Relaxed structures from a DFT study of Al substituting for Cu at the coincidence interface of Al-terminated θ-CuAl2(001) with Ti(0001)

They can include metastable forms and reference structures, such as a clean host or a free molecule. Learned potentials proposed many of the starting structures, and made any amorphous part.

A periodic cell (Al61Cu29Ti60), relaxed in r2SCAN with the first 33 atoms held:
150
Lattice="6.0007 6.0007 0 -12.0015 6.0007 0 -1.7239 -0.3663 21.6312" pbc="T T T"
Cu -4.832 5.656 0.276
Al -7.832 8.625 0.277
Al -4.163 10.399 0.41
Al -1.536 2.36 0.466
Ti 0.922 6.165 18.392
Ti -7.492 8.605 18.368
Ti -3.84 4.972 18.502
Ti -0.301 1.353 18.566
Ti -6.139 2.636 18.611
Ti 3.599 5.186 18.623
Ti -8.747 3.722 18.656
Ti -0.957 4.064 18.813
Ti -9.323 6.45 18.86
Ti -4.796 7.582 18.874
Ti 1.766 3.114 19.14
Ti -6.548 5.341 19.232
Ti -2.065 6.854 19.246
Ti -3.009 1.9 19.301
Ti -5.499 10.45 19.293
Cu -2.578 4.207 20.701
Cu 0.561 7.338 20.675
Cu -8.02 9.751 20.707
Al -4.906 3.702 20.839
Cu -11.01 6.674 20.825
Al 1.985 5.353 20.946
Al -6.831 7.6 20.859
Al -1.377 0.163 21.082
Al -0.518 2.738 21.098
Al -9.131 5.097 21.092
Al -7.426 2.849 21.201
Al -4.099 6.186 21.247
Cu -3.94 8.69 21.194
Al -0.828 5.589 21.53
Cu -3.821 7.809 1.304
Cu -6.862 10.853 1.298
Cu -0.982 4.812 1.386
Cu -10.006 7.782 1.401
Cu 2.05 7.751 1.376
Cu -6.718 4.521 1.488
Al -7.888 6.682 2.384
Al -5.97 8.684 2.436
Al 0.057 2.761 2.644
Al -2.995 3.806 2.566
Al 3.035 3.817 2.574
Al 1.09 5.732 2.636
Al -1.947 6.792 2.569
Al 4.126 6.763 2.612
Al -2.82 9.741 2.596
Al -10.803 5.708 2.663
Al -4.887 5.786 2.72
Al 0.037 8.598 2.709
Cu -6.873 10.727 3.703
Cu -3.889 1.759 3.771
Cu -6.92 4.78 3.847
Cu -0.951 4.782 3.763
Cu -9.887 7.753 3.806
Cu -3.95 7.834 3.762
Al 0.052 0.814 4.943
Al -1.855 2.727 4.933
Al 3.033 5.669 4.894
Al -3.026 5.762 4.922
Al -7.869 8.718 4.94
Al -4.854 3.808 4.979
Al 1.115 3.828 4.974
Al -8.925 5.751 5.032
Al 0.027 6.847 4.962
Al -5.987 6.854 4.999
Al -1.883 8.737 5.01
Al -4.853 9.841 4.955
Cu -0.979 4.834 6.128
Cu -6.88 10.759 6.111
Cu -3.892 1.736 6.151
Cu -6.876 4.748 6.238
Cu -3.947 7.834 6.185
Cu -9.941 7.787 6.265
Al -1.807 0.785 7.133
Al -1.918 6.917 7.208
Al -5.858 2.672 7.35
Al -0.092 2.848 7.293
Al 3.179 3.8 7.299
Al -3.058 3.868 7.262
Al -10.832 5.647 7.324
Al 1.176 5.635 7.263
Al -4.921 5.845 7.351
Al -7.785 6.781 7.396
Al -5.942 8.771 7.396
Al -2.85 9.77 7.483
Cu -3.668 1.628 8.549
Cu -1.107 5.027 8.521
Cu -6.864 10.877 8.601
Cu -6.748 4.638 8.709
Al -9.988 7.827 8.728
Cu -3.903 7.836 8.698
Al -0.686 1.209 9.537
Al -1.483 8.217 9.575
Al 2.921 5.202 9.656
Al -8.806 5.624 9.716
Al -3.544 5.643 9.699
Al -4.842 9.953 9.714
Al -2.297 3.314 9.823
Al 0.562 6.441 9.774
Al -7.714 8.85 9.823
Al 0.423 3.696 9.865
Al -5.978 6.789 9.875
Al -5.003 3.204 9.961
Ti -3.298 1.274 11.396
Ti -1.491 5.557 11.373
Ti -7.006 4.339 11.533
Ti -10.432 7.742 11.459
Ti -3.238 8.157 11.539
Ti -6.76 11.509 11.532
Ti -7.908 6.977 11.88
Ti -5.934 8.783 11.947
Ti 1.262 4.973 11.983
Ti -0.973 2.503 12.085
Ti -3.561 3.947 12.106
Ti -0.029 7.625 12.118
Ti -9.799 4.868 12.159
Ti -4.807 6.156 12.401
Ti -8.473 9.578 12.389
Ti -2.088 7.006 13.924
Ti -5.625 3.443 14.042
Ti -0.982 4.53 13.997
Ti 3.771 5.718 13.981
Ti -3.188 2.225 14.106
Ti 1.447 3.298 14.097
Ti -6.86 5.8 14.134
Ti -9.432 6.846 14.092
Ti -5.761 10.572 14.071
Ti -8.33 3.649 14.215
Ti -4.486 8.146 14.192
Ti -0.077 1.176 14.441
Ti 1.15 6.058 14.424
Ti -7.187 8.358 14.551
Ti -3.565 4.893 14.707
Ti -0.288 7.567 16.032
Ti -8.693 9.933 16.115
Ti -9.859 5.038 16.228
Ti -1.459 2.755 16.318
Ti -5.102 6.353 16.357
Ti -3.026 0.602 16.505
Ti -6.67 4.17 16.575
Ti 0.723 4.219 16.623
Ti -1.73 5.43 16.639
Ti -7.733 6.591 16.646
Ti -10.235 7.711 16.624
Ti -4.152 3.005 16.702
Ti -12.519 5.417 16.666
Ti -2.91 7.894 16.697
Ti -5.412 9.001 16.667

A periodic cell (Al61Cu29Ti60), relaxed in r2SCAN with the first 33 atoms held:
150
Lattice="6.0007 6.0007 0 -12.0015 6.0007 0 -1.7239 -0.3663 21.6312" pbc="T T T"
Cu -4.832 5.656 0.276
Al -7.832 8.625 0.277
Al -4.163 10.399 0.41
Al -1.536 2.36 0.466
Ti 0.922 6.165 18.392
Ti -7.492 8.605 18.368
Ti -3.84 4.972 18.502
Ti -0.301 1.353 18.566
Ti -6.139 2.636 18.611
Ti 3.599 5.186 18.623
Ti -8.747 3.722 18.656
Ti -0.957 4.064 18.813
Ti -9.323 6.45 18.86
Ti -4.796 7.582 18.874
Ti 1.766 3.114 19.14
Ti -6.548 5.341 19.232
Ti -2.065 6.854 19.246
Ti -3.009 1.9 19.301
Ti -5.499 10.45 19.293
Cu -2.578 4.207 20.701
Cu 0.561 7.338 20.675
Cu -8.02 9.751 20.707
Al -4.906 3.702 20.839
Cu -11.01 6.674 20.825
Al 1.985 5.353 20.946
Al -6.831 7.6 20.859
Al -1.377 0.163 21.082
Al -0.518 2.738 21.098
Al -9.131 5.097 21.092
Al -7.426 2.849 21.201
Al -4.099 6.186 21.247
Cu -3.94 8.69 21.194
Al -0.828 5.589 21.53
Cu -3.821 7.809 1.305
Cu -6.861 10.857 1.295
Cu -0.992 4.827 1.384
Cu -10.005 7.785 1.39
Cu 2.045 7.765 1.383
Cu -6.714 4.521 1.492
Al -7.882 6.683 2.376
Al -5.97 8.686 2.444
Al 0.056 2.771 2.622
Al -2.997 3.809 2.578
Al 3.039 3.837 2.555
Al -10.798 5.7 2.648
Al 1.093 5.75 2.642
Al -1.942 6.808 2.573
Al 4.12 6.766 2.617
Al -2.813 9.739 2.597
Al -4.888 5.796 2.723
Al 0.045 8.609 2.735
Cu -6.869 10.73 3.703
Cu -3.881 1.769 3.797
Cu -0.947 4.789 3.758
Cu -9.882 7.759 3.769
Cu -3.948 7.842 3.768
Cu -6.918 4.793 3.852
Al 0.079 0.797 4.904
Al -1.834 2.734 4.94
Al 1.126 3.843 4.937
Al 3.043 5.67 4.907
Al -3.022 5.777 4.919
Al -7.872 8.734 4.931
Al -4.855 3.827 4.998
Al -8.939 5.755 5.013
Al -5.99 6.865 5.01
Al 0.043 6.865 4.978
Al -1.889 8.751 5.022
Al -4.851 9.843 4.967
Cu -0.964 4.839 6.119
Cu -6.869 10.732 6.125
Cu -3.858 1.755 6.208
Cu -6.909 4.784 6.248
Cu -9.93 7.801 6.178
Cu -3.951 7.841 6.198
Al -1.64 0.801 7.033
Al -1.912 6.927 7.211
Al 0.031 2.862 7.291
Al 3.138 3.766 7.329
Al -3.039 3.989 7.258
Al 1.147 5.603 7.251
Al -5.891 2.743 7.36
Al -10.87 5.779 7.413
Al -4.963 5.867 7.387
Al -7.883 6.846 7.379
Al -5.959 8.767 7.42
Al -2.913 9.833 7.481
Cu -1.054 5.03 8.515
Al -3.549 1.618 8.574
Cu -10.03 7.859 8.633
Cu -6.907 10.824 8.64
Cu -6.848 4.689 8.716
Cu -3.918 7.871 8.703
Al -0.563 1.21 9.5
Al -1.476 8.2 9.573
Al -3.462 5.702 9.687
Al -8.884 5.82 9.711
Al -4.796 10.016 9.696
Al 0.539 3.673 9.834
Al 2.945 5.092 9.77
Al 0.567 6.405 9.803
Al -7.883 8.662 9.773
Al -2.193 3.39 9.873
Al -5.971 6.759 9.878
Al -5.029 3.332 9.978
Ti -3.239 1.288 11.37
Ti -1.461 5.582 11.416
Ti -10.336 7.737 11.377
Ti -7.083 4.31 11.531
Ti -3.246 8.143 11.538
Ti -6.717 11.565 11.566
Ti -7.844 6.953 11.929
Ti -5.94 8.831 11.879
Ti 1.277 4.98 12.004
Ti -0.87 2.504 12.087
Ti -3.522 3.951 12.114
Ti 0.001 7.658 12.112
Ti -9.808 4.868 12.155
Ti -4.846 6.126 12.383
Ti -8.455 9.582 12.378
Ti -2.087 7.01 13.922
Ti -0.982 4.52 14.012
Ti 3.771 5.712 13.986
Ti -3.164 2.225 14.086
Ti 1.45 3.312 14.102
Ti -5.62 3.441 14.052
Ti -9.457 6.858 14.067
Ti -5.761 10.563 14.08
Ti -8.35 3.639 14.213
Ti -6.872 5.782 14.165
Ti -4.511 8.132 14.165
Ti 1.141 6.075 14.434
Ti -0.085 1.178 14.474
Ti -7.2 8.356 14.543
Ti -3.572 4.903 14.702
Ti -0.299 7.567 16.041
Ti -8.692 9.934 16.119
Ti -9.859 5.045 16.221
Ti -1.465 2.757 16.336
Ti -5.107 6.351 16.362
Ti -3.028 0.603 16.5
Ti -6.679 4.17 16.578
Ti 0.721 4.222 16.625
Ti -1.736 5.431 16.641
Ti -10.236 7.715 16.622
Ti -4.16 3.009 16.692
Ti -12.519 5.412 16.674
Ti -7.736 6.595 16.651
Ti -2.919 7.894 16.689
Ti -5.415 8.998 16.655

A periodic cell (Al61Cu29Ti60), relaxed in r2SCAN with the first 33 atoms held:
150
Lattice="6.0007 6.0007 0 -12.0015 6.0007 0 -1.7239 -0.3663 21.6312" pbc="T T T"
Cu -4.832 5.656 0.276
Al -7.832 8.625 0.277
Al -4.163 10.399 0.41
Al -1.536 2.36 0.466
Ti 0.922 6.165 18.392
Ti -7.492 8.605 18.368
Ti -3.84 4.972 18.502
Ti -0.301 1.353 18.566
Ti -6.139 2.636 18.611
Ti 3.599 5.186 18.623
Ti -8.747 3.722 18.656
Ti -0.957 4.064 18.813
Ti -9.323 6.45 18.86
Ti -4.796 7.582 18.874
Ti 1.766 3.114 19.14
Ti -6.548 5.341 19.232
Ti -2.065 6.854 19.246
Ti -3.009 1.9 19.301
Ti -5.499 10.45 19.293
Cu -2.578 4.207 20.701
Cu 0.561 7.338 20.675
Cu -8.02 9.751 20.707
Al -4.906 3.702 20.839
Cu -11.01 6.674 20.825
Al 1.985 5.353 20.946
Al -6.831 7.6 20.859
Al -1.377 0.163 21.082
Al -0.518 2.738 21.098
Al -9.131 5.097 21.092
Al -7.426 2.849 21.201
Al -4.099 6.186 21.247
Cu -3.94 8.69 21.194
Al -0.828 5.589 21.53
Cu -3.816 7.805 1.3
Cu -6.856 10.85 1.301
Cu -0.97 4.816 1.392
Cu -10.005 7.784 1.395
Cu 2.059 7.752 1.378
Cu -6.71 4.523 1.485
Al -7.878 6.679 2.375
Al -5.969 8.682 2.446
Al 0.058 2.766 2.645
Al -2.972 3.804 2.582
Al 3.051 3.829 2.571
Al 1.102 5.731 2.643
Al -1.936 6.792 2.576
Al 4.134 6.754 2.614
Al -2.81 9.742 2.578
Al -10.799 5.701 2.661
Al -4.875 5.784 2.716
Al 0.05 8.601 2.701
Cu -6.859 10.728 3.719
Cu -3.874 1.758 3.77
Cu -6.905 4.786 3.845
Cu -0.932 4.784 3.788
Cu -9.874 7.749 3.773
Cu -3.946 7.838 3.751
Al 3.076 5.671 4.916
Al -3.019 5.751 4.914
Al -7.86 8.732 4.941
Al 0.063 0.795 4.954
Al -1.826 2.727 4.951
Al -4.848 3.811 4.97
Al 1.145 3.839 4.963
Al -8.919 5.736 5.011
Al -5.983 6.855 4.998
Al 0.045 6.856 4.964
Al -1.886 8.774 4.968
Al -4.851 9.844 4.967
Cu -3.862 1.736 6.138
Cu -0.949 4.84 6.189
Cu -9.906 7.771 6.17
Cu -3.958 7.841 6.169
Cu -6.867 10.746 6.152
Cu -6.872 4.763 6.251
Al -1.876 7.066 7.064
Al -1.78 0.769 7.195
Al 0.051 2.774 7.276
Al -3.073 3.82 7.259
Al 1.303 5.644 7.255
Al -5.803 2.726 7.38
Al 3.17 3.716 7.362
Al -10.844 5.731 7.394
Al -4.894 5.83 7.352
Al -7.84 6.812 7.378
Al -5.934 8.745 7.418
Al -2.86 9.819 7.494
Cu -3.663 1.653 8.535
Al -1.079 5.116 8.559
Cu -9.971 7.77 8.611
Cu -6.757 4.66 8.738
Cu -3.849 7.798 8.669
Cu -6.832 10.766 8.665
Al -0.402 1.165 9.497
Al -1.443 8.098 9.557
Al 3.071 5.298 9.701
Al -8.823 5.772 9.71
Al -4.723 9.949 9.693
Al -2.23 3.204 9.825
Al 0.741 3.635 9.789
Al -3.602 5.595 9.764
Al 0.721 6.452 9.838
Al -5.969 6.845 9.845
Al -7.95 8.692 9.804
Al -4.982 3.194 10.009
Ti -1.421 5.535 11.328
Ti -10.307 7.635 11.381
Ti -3.229 1.279 11.497
Ti -7.052 4.269 11.507
Ti -3.261 8.086 11.504
Ti -6.674 11.593 11.599
Ti -7.806 6.931 11.93
Ti -5.965 8.883 11.881
Ti 1.292 4.964 11.992
Ti -0.803 2.557 12.052
Ti -3.471 3.944 12.118
Ti -0.009 7.609 12.137
Ti -9.786 4.829 12.152
Ti -4.892 6.105 12.379
Ti -8.48 9.587 12.379
Ti -2.101 6.986 13.905
Ti -5.604 3.426 14.036
Ti -0.978 4.532 13.985
Ti 3.784 5.7 14.004
Ti -3.134 2.248 14.145
Ti 1.444 3.307 14.119
Ti -9.465 6.841 14.057
Ti -4.523 8.117 14.146
Ti -5.749 10.563 14.093
Ti -8.345 3.607 14.203
Ti -6.881 5.756 14.172
Ti 1.167 6.076 14.42
Ti -0.099 1.186 14.458
Ti -7.212 8.346 14.529
Ti -3.583 4.907 14.706
Ti -0.298 7.562 16.023
Ti -8.686 9.927 16.122
Ti -9.846 5.033 16.219
Ti -1.453 2.758 16.354
Ti -5.112 6.347 16.365
Ti -3.023 0.602 16.511
Ti -6.681 4.162 16.575
Ti 0.729 4.229 16.627
Ti -1.735 5.429 16.636
Ti -7.737 6.594 16.65
Ti -10.239 7.708 16.618
Ti -5.417 8.993 16.646
Ti -4.159 3.009 16.7
Ti -12.51 5.411 16.678
Ti -2.92 7.887 16.684

A periodic cell (Al61Cu29Ti60), relaxed in r2SCAN with the first 33 atoms held:
150
Lattice="6.0007 6.0007 0 -12.0015 6.0007 0 -1.7239 -0.3663 21.6312" pbc="T T T"
Cu -4.832 5.656 0.276
Al -7.832 8.625 0.277
Al -4.163 10.399 0.41
Al -1.536 2.36 0.466
Ti 0.922 6.165 18.392
Ti -7.492 8.605 18.368
Ti -3.84 4.972 18.502
Ti -0.301 1.353 18.566
Ti -6.139 2.636 18.611
Ti 3.599 5.186 18.623
Ti -8.747 3.722 18.656
Ti -0.957 4.064 18.813
Ti -9.323 6.45 18.86
Ti -4.796 7.582 18.874
Ti 1.766 3.114 19.14
Ti -6.548 5.341 19.232
Ti -2.065 6.854 19.246
Ti -3.009 1.9 19.301
Ti -5.499 10.45 19.293
Cu -2.578 4.207 20.701
Cu 0.561 7.338 20.675
Cu -8.02 9.751 20.707
Al -4.906 3.702 20.839
Cu -11.01 6.674 20.825
Al 1.985 5.353 20.946
Al -6.831 7.6 20.859
Al -1.377 0.163 21.082
Al -0.518 2.738 21.098
Al -9.131 5.097 21.092
Al -7.426 2.849 21.201
Al -4.099 6.186 21.247
Cu -3.94 8.69 21.194
Al -0.828 5.589 21.53
Cu -3.739 7.72 1.336
Cu -6.764 10.76 1.325
Cu -0.745 4.644 1.438
Cu 2.21 7.577 1.392
Cu -9.93 7.723 1.396
Cu -6.66 4.446 1.468
Al -7.769 6.579 2.352
Al -5.854 8.557 2.465
Al -2.794 3.662 2.649
Al 3.203 3.692 2.64
Al -1.81 6.628 2.58
Al 4.257 6.641 2.632
Al -2.734 9.642 2.601
Al 0.176 2.609 2.702
Al -10.702 5.628 2.679
Al -4.696 5.614 2.713
Al 1.251 5.599 2.669
Al 0.177 8.485 2.667
Cu -6.706 10.606 3.746
Cu -6.735 4.622 3.821
Cu -9.71 7.616 3.779
Cu 2.243 7.626 3.785
Cu -3.777 7.663 3.806
Cu -0.759 4.638 3.861
Al 3.193 5.517 4.912
Al -7.673 8.567 4.948
Al 0.254 0.678 4.991
Al -1.678 2.568 4.962
Al 1.321 3.631 5.034
Al -4.66 3.665 4.988
Al -8.731 5.592 4.957
Al -5.802 6.694 5.007
Al 0.197 6.654 5.02
Al -1.678 8.532 4.979
Al -4.675 9.662 4.971
Al -2.754 5.601 5.056
Cu -6.7 10.607 6.147
Cu -3.729 1.6 6.16
Cu -6.68 4.579 6.194
Cu -9.678 7.583 6.224
Cu -3.715 7.614 6.238
Cu -0.704 4.565 6.292
Al -1.662 0.66 7.092
Al -10.484 5.433 7.215
Al -4.678 5.611 7.246
Al -2.758 3.622 7.308
Al 1.387 5.492 7.274
Al 0.201 8.396 7.325
Al -2.6 9.47 7.345
Al -8.697 9.588 7.341
Al 0.364 2.476 7.4
Al -7.714 6.603 7.383
Al -5.787 8.586 7.386
Al -1.808 6.394 7.69
Cu -3.568 1.521 8.579
Cu -6.452 4.499 8.643
Cu -6.595 10.929 8.568
Cu -0.5 4.364 8.81
Cu -3.78 7.572 8.814
Al -1.092 1.341 9.607
Al -8.619 4.87 9.64
Al 2.945 5.236 9.601
Al 0.425 6.439 9.667
Al -1.521 8.353 9.691
Al 1.53 2.927 9.85
Al -10.726 6.268 9.754
Al -6.259 6.863 9.761
Al -7.656 9.035 9.774
Al -4.231 5.37 9.879
Al -4.981 9.544 9.852
Al -5.017 2.926 10.033
Al -2.441 3.462 9.962
Ti -1.926 5.883 11.115
Ti -6.831 11.345 11.377
Ti -3.428 1.11 11.469
Ti -6.801 4.536 11.532
Ti -8.457 7.042 11.481
Ti 0.576 4.77 11.738
Ti -3.303 8.325 11.694
Ti -6.26 8.571 12.046
Ti -9.855 4.892 12.085
Ti -11.112 7.435 12.089
Ti -0.132 7.57 12.128
Ti -8.847 9.686 12.138
Ti -3.761 3.974 12.167
Ti -1.328 2.506 12.269
Ti -4.768 6.277 12.461
Ti 3.71 5.759 13.864
Ti -2.204 7.046 13.916
Ti -5.774 3.506 14.019
Ti -1.135 4.585 13.994
Ti -5.803 10.656 14.007
Ti -3.367 2.225 14.147
Ti 1.322 3.346 14.098
Ti -6.938 5.934 14.051
Ti -9.465 6.893 14.127
Ti -4.58 8.247 14.22
Ti -8.405 3.731 14.313
Ti 1.089 6.013 14.295
Ti -7.31 8.498 14.545
Ti -0.174 1.246 14.636
Ti -3.659 4.89 14.784
Ti -0.338 7.584 15.996
Ti -8.795 9.972 16.129
Ti -9.938 5.086 16.302
Ti -1.579 2.794 16.379
Ti -5.165 6.396 16.351
Ti 2.905 6.607 16.468
Ti -6.717 4.206 16.577
Ti 0.642 4.239 16.604
Ti -12.591 5.417 16.64
Ti -7.788 6.638 16.602
Ti -4.229 3.009 16.739
Ti -1.774 5.465 16.652
Ti -10.267 7.751 16.664
Ti -2.95 7.901 16.695
Ti -5.457 9.026 16.667

A periodic cell (Al60Cu30Ti60), relaxed in r2SCAN with the first 33 atoms held:
150
Lattice="6.0007 6.0007 0 -12.0015 6.0007 0 -1.7239 -0.3663 21.6312" pbc="T T T"
Cu -4.832 5.656 0.276
Al -7.832 8.625 0.277
Al -4.163 10.399 0.41
Al -1.536 2.36 0.466
Ti 0.922 6.165 18.392
Ti -7.492 8.605 18.368
Ti -3.84 4.972 18.502
Ti -0.301 1.353 18.566
Ti -6.139 2.636 18.611
Ti 3.599 5.186 18.623
Ti -8.747 3.722 18.656
Ti -0.957 4.064 18.813
Ti -9.323 6.45 18.86
Ti -4.796 7.582 18.874
Ti 1.766 3.114 19.14
Ti -6.548 5.341 19.232
Ti -2.065 6.854 19.246
Ti -3.009 1.9 19.301
Ti -5.499 10.45 19.293
Cu -2.578 4.207 20.701
Cu 0.561 7.338 20.675
Cu -8.02 9.751 20.707
Al -4.906 3.702 20.839
Cu -11.01 6.674 20.825
Al 1.985 5.353 20.946
Al -6.831 7.6 20.859
Al -1.377 0.163 21.082
Al -0.518 2.738 21.098
Al -9.131 5.097 21.092
Al -7.426 2.849 21.201
Al -4.099 6.186 21.247
Cu -3.94 8.69 21.194
Al -0.828 5.589 21.53
Cu -3.742 7.729 1.338
Cu -6.764 10.768 1.329
Cu -0.756 4.66 1.438
Cu 2.202 7.596 1.393
Cu -9.932 7.731 1.396
Cu -6.66 4.453 1.471
Al -7.771 6.591 2.358
Al -5.853 8.574 2.472
Al 3.203 3.71 2.636
Al -1.818 6.644 2.583
Al 4.255 6.654 2.632
Al -2.734 9.652 2.605
Al 0.171 2.622 2.7
Al -2.798 3.679 2.651
Al -10.7 5.639 2.684
Al -4.702 5.636 2.717
Al 1.246 5.616 2.669
Al 0.172 8.5 2.678
Cu -6.744 4.643 3.824
Cu -9.712 7.634 3.778
Cu 2.243 7.644 3.788
Cu -3.78 7.685 3.816
Cu -6.702 10.623 3.753
Cu -0.764 4.657 3.859
Al 3.198 5.542 4.915
Al 0.268 0.687 5.009
Al -1.675 2.584 4.967
Al -4.663 3.686 4.991
Al 1.321 3.662 5.013
Al -8.744 5.612 4.979
Al -5.805 6.719 5.008
Al 0.194 6.679 5.017
Al -7.675 8.593 4.95
Al -1.685 8.556 4.995
Al -4.669 9.694 5.005
Al -2.759 5.625 5.064
Cu -3.73 1.625 6.166
Cu -6.687 4.6 6.195
Cu -9.679 7.617 6.223
Cu -6.693 10.63 6.155
Cu -0.713 4.598 6.29
Cu -3.716 7.639 6.252
Al -1.668 0.677 7.103
Al -4.693 5.639 7.249
Al 0.34 2.514 7.346
Al -2.771 3.648 7.316
Al -10.508 5.549 7.342
Al 1.391 5.513 7.262
Al -7.682 6.656 7.347
Al 0.186 8.408 7.323
Al -8.689 9.61 7.34
Al -5.772 8.625 7.407
Al -2.637 9.527 7.355
Al -1.832 6.402 7.724
Cu -3.551 1.529 8.588
Cu -6.469 4.507 8.642
Cu -6.643 10.939 8.576
Cu -0.478 4.363 8.809
Cu -3.797 7.601 8.847
Al -0.912 1.346 9.586
Al -8.642 5.059 9.609
Al 2.911 5.209 9.594
Al 0.415 6.461 9.652
Al -1.548 8.416 9.693
Al 1.625 2.766 9.792
Cu -10.735 6.199 9.819
Al -6.258 6.855 9.763
Al -7.624 9.035 9.77
Al -4.938 9.65 9.841
Al -4.219 5.356 9.856
Al -5.017 2.93 10.038
Al -2.402 3.42 9.966
Ti -1.925 5.898 11.065
Ti -6.832 11.332 11.378
Ti -3.437 1.098 11.463
Ti -6.82 4.55 11.513
Ti -8.432 7.066 11.53
Ti 0.549 4.707 11.667
Ti -3.299 8.335 11.713
Ti -6.221 8.603 12.026
Ti -9.804 4.89 12.132
Ti -11.091 7.398 12.069
Ti -0.146 7.56 12.113
Ti -8.848 9.682 12.126
Ti -3.732 3.972 12.16
Ti -1.323 2.445 12.278
Ti -4.768 6.274 12.442
Ti 3.709 5.746 13.862
Ti -2.207 7.017 13.91
Ti -5.772 3.491 14.003
Ti -1.143 4.558 13.981
Ti -6.936 5.919 14.048
Ti -5.797 10.651 14.011
Ti -3.374 2.208 14.137
Ti 1.317 3.331 14.07
Ti -9.46 6.891 14.144
Ti -4.581 8.231 14.225
Ti -8.4 3.705 14.325
Ti 1.08 5.991 14.261
Ti -7.305 8.493 14.526
Ti -0.164 1.23 14.634
Ti -3.668 4.875 14.781
Ti -0.335 7.573 15.985
Ti -8.798 9.962 16.12
Ti -9.939 5.081 16.299
Ti -1.58 2.783 16.37
Ti -5.163 6.387 16.355
Ti 2.897 6.596 16.462
Ti -6.713 4.198 16.573
Ti 0.639 4.234 16.593
Ti -12.595 5.411 16.64
Ti -1.774 5.455 16.644
Ti -7.785 6.635 16.601
Ti -4.228 3 16.737
Ti -10.267 7.747 16.668
Ti -2.948 7.891 16.697
Ti -5.459 9.02 16.665

A slab (Al61Cu29Ti60, net moment 6.5 μB), relaxed in r2SCAN with the first 33 atoms held:
150
Lattice="6.0007 6.0007 0 -12.0015 6.0007 0 0 0 32.61" pbc="T T F"
Ti -7.492 8.605 13.248
Ti 0.922 6.165 13.272
Ti -0.301 1.353 13.446
Ti -3.84 4.972 13.382
Ti 3.599 5.186 13.503
Ti -0.138 8.637 13.491
Ti -2.746 9.723 13.536
Ti -0.957 4.064 13.693
Ti -9.323 6.45 13.74
Ti -4.796 7.582 13.754
Ti 1.766 3.114 14.02
Ti -6.548 5.341 14.112
Ti -2.065 6.854 14.126
Ti -3.009 1.9 14.181
Ti -5.499 10.45 14.173
Cu -2.578 4.207 15.581
Cu 0.561 7.338 15.555
Cu -8.02 9.751 15.587
Al -4.906 3.702 15.719
Cu -11.01 6.674 15.705
Al -6.831 7.6 15.739
Al 1.985 5.353 15.826
Al -0.518 2.738 15.978
Al -9.131 5.097 15.972
Al 4.624 6.164 15.962
Al -4.099 6.186 16.127
Cu -3.94 8.69 16.074
Al -1.425 8.85 16.081
Al -0.828 5.589 16.41
Cu -6.556 5.29 16.787
Al -9.556 8.259 16.788
Al -5.887 10.033 16.922
Al -3.26 1.994 16.977
Ti -2.151 5.58 6.5
Ti -7.036 4.196 6.625
Ti 2.476 6.78 6.65
Ti 1.298 1.803 6.702
Ti 0.707 4.709 6.695
Ti 5.411 5.878 6.684
Ti -7.883 7.082 6.692
Ti -3.024 8.299 6.705
Ti -5.913 8.977 6.738
Ti -3.989 3.597 6.79
Ti -1.342 2.507 7.04
Ti -9.73 4.928 7.022
Ti 3.449 3.722 7.109
Ti -0.164 7.313 7.095
Ti -4.892 6.174 7.16
Ti -5.763 3.296 8.896
Ti -1.035 4.471 8.865
Ti 3.782 5.667 8.859
Ti -6.857 5.791 8.934
Ti -3.254 2.195 9.023
Ti 1.503 3.342 8.955
Ti -9.432 6.827 8.95
Ti -2.109 6.993 8.965
Ti -4.589 8.092 8.998
Ti -5.67 10.605 8.951
Ti 1.14 6.02 9.185
Ti -2.457 9.676 9.191
Ti -0.115 1.258 9.264
Ti -3.657 4.854 9.349
Ti -7.257 8.429 9.251
Ti 3.293 3.899 11.038
Ti -0.284 7.498 10.978
Ti -1.501 2.716 11.233
Ti -9.887 5.051 11.231
Ti -5.096 6.323 11.203
Ti -6.717 4.166 11.437
Ti 2.921 6.587 11.381
Ti 0.681 4.221 11.47
Ti -1.818 5.381 11.462
Ti -7.74 6.629 11.468
Ti -10.269 7.714 11.486
Ti -5.463 8.985 11.487
Ti -6.549 11.444 11.509
Ti -4.185 3.031 11.553
Ti -2.936 7.879 11.587
Cu 3.389 4.505 17.813
Cu -5.533 7.42 17.815
Cu 0.261 1.415 17.882
Cu -2.715 4.453 17.912
Cu 0.333 7.382 17.927
Cu -2.436 10.126 17.978
Al -9.594 6.314 18.842
Al -7.686 8.323 18.922
Al 1.272 3.502 19.042
Al -1.665 2.418 19.137
Al -4.686 3.398 19.145
Al -3.648 6.42 19.1
Al -4.55 9.365 19.093
Al -6.569 5.36 19.221
Al -0.654 5.4 19.185
Al 2.378 6.425 19.172
Al -6.546 11.338 19.15
Al -1.667 8.232 19.258
Cu 0.377 1.4 20.233
Cu 3.371 4.384 20.212
Cu -5.659 7.435 20.25
Cu -8.635 4.405 20.308
Cu -2.668 4.404 20.311
Cu 0.378 7.395 20.39
Al -10.672 5.373 21.417
Al -7.726 6.48 21.444
Al 4.296 6.462 21.433
Al -9.611 8.381 21.394
Al -6.612 9.451 21.409
Al -0.589 3.482 21.463
Al -4.721 5.357 21.464
Al 1.305 5.367 21.529
Al -3.584 8.332 21.494
Al -3.618 2.367 21.551
Al -6.598 3.429 21.56
Al -1.66 6.449 21.566
Cu 0.358 1.401 22.613
Cu 3.364 4.409 22.627
Cu -5.668 7.424 22.639
Cu -8.665 4.418 22.677
Cu -2.659 4.42 22.698
Cu 0.355 7.41 22.903
Al -1.689 2.343 23.786
Al 1.321 3.426 23.786
Al -6.62 5.402 23.812
Al -9.601 6.478 23.806
Al -3.619 6.492 23.811
Al -7.717 8.36 23.795
Al -4.722 9.48 23.796
Al -6.593 11.347 23.77
Al -4.689 3.525 23.936
Al -0.615 5.304 23.938
Al 2.46 6.41 23.906
Al -1.757 8.412 23.942
Cu 0.362 1.387 25.045
Cu 3.377 4.367 25.092
Cu -8.696 4.459 25.127
Cu -5.684 7.446 25.072
Cu -2.655 4.414 25.152
Al 0.354 7.417 25.479
Al -3.252 2.281 26.112
Al -0.624 3.358 26.111
Al -6.61 3.807 26.141
Al 1.316 5.035 26.125
Al -4.673 5.489 26.135
Al 4.438 6.329 26.123
Al -7.737 6.532 26.079
Al -2.028 6.526 26.139
Al -9.607 8.32 26.085
Al -3.736 8.468 26.131
Al -6.576 9.486 26.055
Al -4.758 11.351 26.053
